Relaxed structures from a DFT study of the fcc Cu(111) / 7 atomic planes of N-terminated rock-salt TiN(111) / hcp Ru(0001) junction

They can include metastable forms and reference structures, such as a clean host or a free molecule. Learned potentials proposed many of the starting structures, and made any amorphous part.

One of the parted halves (Ru60), relaxed in r2SCAN with the first 24 atoms held:
60
Lattice="9.2004 0 0 -4.6002 7.9677 0 0 0 41" pbc="T T F"
Ru -0.055 0.573 31.499
Ru 4.545 0.573 31.499
Ru 2.245 1.901 31.499
Ru 6.845 1.901 31.499
Ru -0.055 3.229 31.499
Ru 4.545 3.229 31.499
Ru -2.355 4.557 31.499
Ru 2.245 4.557 31.499
Ru -0.055 5.885 31.499
Ru 4.545 5.885 31.499
Ru -2.355 7.213 31.499
Ru 2.245 7.213 31.499
Ru 1.478 0.573 33.651
Ru 6.078 0.573 33.651
Ru -0.822 1.901 33.651
Ru 3.778 1.901 33.651
Ru 1.478 3.229 33.651
Ru 6.078 3.229 33.651
Ru -0.822 4.557 33.651
Ru 3.778 4.557 33.651
Ru -3.122 5.885 33.651
Ru 1.478 5.885 33.651
Ru -0.822 7.213 33.651
Ru 3.778 7.213 33.651
Ru 1.481 0.572 25.103
Ru 6.081 0.573 25.103
Ru -0.819 1.901 25.104
Ru 3.782 1.901 25.103
Ru 1.481 3.229 25.104
Ru 6.081 3.228 25.103
Ru -0.819 4.556 25.103
Ru 3.781 4.557 25.104
Ru -3.119 5.885 25.104
Ru 1.481 5.884 25.103
Ru -0.818 7.213 25.104
Ru 3.782 7.212 25.103
Ru -0.054 0.573 27.183
Ru 4.546 0.573 27.182
Ru 2.246 1.901 27.183
Ru 6.846 1.901 27.183
Ru -0.054 3.229 27.183
Ru 4.546 3.229 27.183
Ru -2.354 4.556 27.183
Ru 2.246 4.557 27.183
Ru -0.054 5.884 27.183
Ru 4.546 5.885 27.182
Ru -2.354 7.213 27.183
Ru 2.246 7.213 27.183
Ru 1.485 0.573 29.349
Ru 6.085 0.573 29.349
Ru -0.816 1.901 29.349
Ru 3.785 1.901 29.349
Ru 1.485 3.229 29.349
Ru 6.085 3.229 29.349
Ru -0.816 4.557 29.349
Ru 3.785 4.557 29.349
Ru -3.116 5.885 29.349
Ru 1.484 5.885 29.349
Ru -0.815 7.213 29.349
Ru 3.785 7.213 29.349
